Mn2Pd3Au6 (C2/m)

The starting structure is a guess, made by putting other elements into another crystal's structure, and relaxing or resizing it with learned potentials.

GPAW relaxed the cell in PBEsol, with GPAW's PBE PAW data sets, plane waves to 550 eV, Gaussian smearing of 0.1 eV. A copy was also relaxed with the machine-learned potential PET-OMat-S and r2SCAN (VASP).

Computing times, on virtual CPUs of a shared Intel Xeon server
Method | k-points | One run
PBEsol (GPAW) | 8×8×3 | 4.9 min on 8 CPUs
r2SCAN (VASP) | 8×8×3 | not given
r2SCAN-L (VASP) | 8×8×3 | not given
PET-OMat-S | n/a | under 1 s on 1 CPU
PBEsol+DMFT (w2dynamics) | 10×10×10 | not given
One run is the wall time to compute the 11-atom cell from scratch, at fixed geometry with those k-points, plus any analysis of its bands, orbitals and charges, which differs between methods. DMFT's k-points and times are for primitive cells, which can have fewer atoms, and one run covers its bands and all the iterations of its loop.

The formation energy's elemental references include antiferromagnetic fcc Mn. The density of states is a broadened average over interpolated bands, and can be 20% or more from the value at the Fermi level itself. The spins were started parallel, and another order may lie lower.

data_Mn2Pd3Au6
_symmetry_space_group_name_H-M 'C2/m'
_symmetry_Int_Tables_number 12
_cell_length_a 8.969
_cell_length_b 3.97
_cell_length_c 10.205
_cell_angle_alpha 90
_cell_angle_beta 105.43
_cell_angle_gamma 90
loop_
_atom_site_label
_atom_site_fract_x
_atom_site_fract_y
_atom_site_fract_z
Mn1 0.1825 0 0.2758
Pd1 0 0 0
Pd2 0.0924 0 0.6379
Au1 0.7253 0 0.0956
Au2 0.3631 0 0.5449
Au3 0.4557 0 0.1838

Property | Method and value
Formation energy (eV/atom) | PBEsol gives −0.117, PET-OMat-S gives −0.195, r2SCAN gives −0.289
Spin moment per atom (μB) | PBEsol gives 0.77, r2SCAN gives 0.82
Volume per atom (Å³) | PBEsol gives 15.92, PET-OMat-S gives 16.58, r2SCAN gives 16.36
Bulk modulus (GPa) | PET-OMat-S gives 132
Density of states within 0.4 eV of E_F (states/eV per atom) | PBEsol gives 0.40, r2SCAN gives 0.35

It has no band gap in PBEsol. Dynamical mean-field theory (PBEsol+DMFT in w2dynamics; U = 6 eV and J = 0.76 eV on Mn d; U = 5.1 eV and J = 0.7 eV on Pd d) describes the paramagnet at 600 K. Such results depend on U and J. The paramagnet is a bad metal with frozen moments, and no quasiparticles at the Fermi level. It has unscreened d moments of up to 4.0 μB.

At 0 K, PET-OMat-S finds no imaginary vibration in a supercell of 44 atoms.